Relaxed structures: I4/mmm Ba2HfS4(001) on Fm-3m BaTe(100)

1 cell of Ba2HfS4(001) on 1 of BaTe(100), with [100] along [011]; the film is strained by +0.9% and +0.9% in the plane and −0.3% along its normal. The learned potential PET-MAD placed the film on the substrate, for up to three pairs of terminations. DFT then relaxed up to 6 Å on each side of the interface, with the rest of the substrate held and the rest of the film rigid, and the same atoms of each slab alone.

The interface (12 Ba, 3 Hf, 12 S and 6 Te atoms), relaxed in r2SCAN+rVV10:
33
Lattice="4.9642 0 0 0 4.9642 0 0 0 56" pbc="T T F"
Te 0.005 0.005 7.313
Ba 2.488 2.485 7.392
Ba 0.006 0.006 10.793
Te 2.486 2.489 10.814
Te 0 0 14.315
Ba 2.482 2.482 14.315
Ba 0 0 17.825
Te 2.482 2.482 17.825
Ba 2.483 2.479 21.327
Te 0.001 4.962 21.324
Te 2.483 2.477 24.821
Ba 0.001 4.959 24.851
S 0.002 4.959 27.94
Ba 2.482 2.475 28.285
S 0.001 2.475 30.484
Hf 0.001 4.957 30.486
S 2.483 4.957 30.483
Ba 2.484 2.475 32.709
S 0.001 4.958 33.035
S 2.483 2.476 35.785
Ba 0.002 4.957 36.111
S 0.001 2.474 38.334
Hf 2.483 2.476 38.334
S 2.486 4.958 38.334
Ba 0.002 4.958 40.557
S 2.483 2.476 40.883
S 0.001 4.958 43.633
Ba 2.484 2.475 43.959
S 0.008 2.474 46.177
Hf 0.002 4.956 46.217
S 2.484 4.956 46.177
Ba 2.489 2.474 48.297
S 4.961 4.954 48.727

The strained slab of I4/mmm Ba2HfS4(001) alone (6 Ba, 3 Hf and 12 S atoms), relaxed in r2SCAN+rVV10:
21
Lattice="4.9642 0 0 0 4.9642 0 0 0 34.56" pbc="T T F"
S 0.002 4.958 6.877
Ba 2.486 2.477 7.286
S 0.004 2.476 9.429
Hf 0.002 4.958 9.392
S 2.485 4.958 9.429
Ba 2.485 2.477 11.654
S 0.002 4.959 11.981
S 2.484 2.477 14.73
Ba 0.003 4.959 15.057
S 0.003 2.476 17.28
Hf 2.485 2.477 17.279
S 2.487 4.959 17.279
Ba 0.003 4.959 19.502
S 2.484 2.477 19.828
S 0.002 4.959 22.578
Ba 2.485 2.477 22.904
S 0.009 2.475 25.123
S 2.486 4.957 25.123
Hf 0.003 4.957 25.163
Ba 2.49 2.476 27.242
S 4.962 4.955 27.673
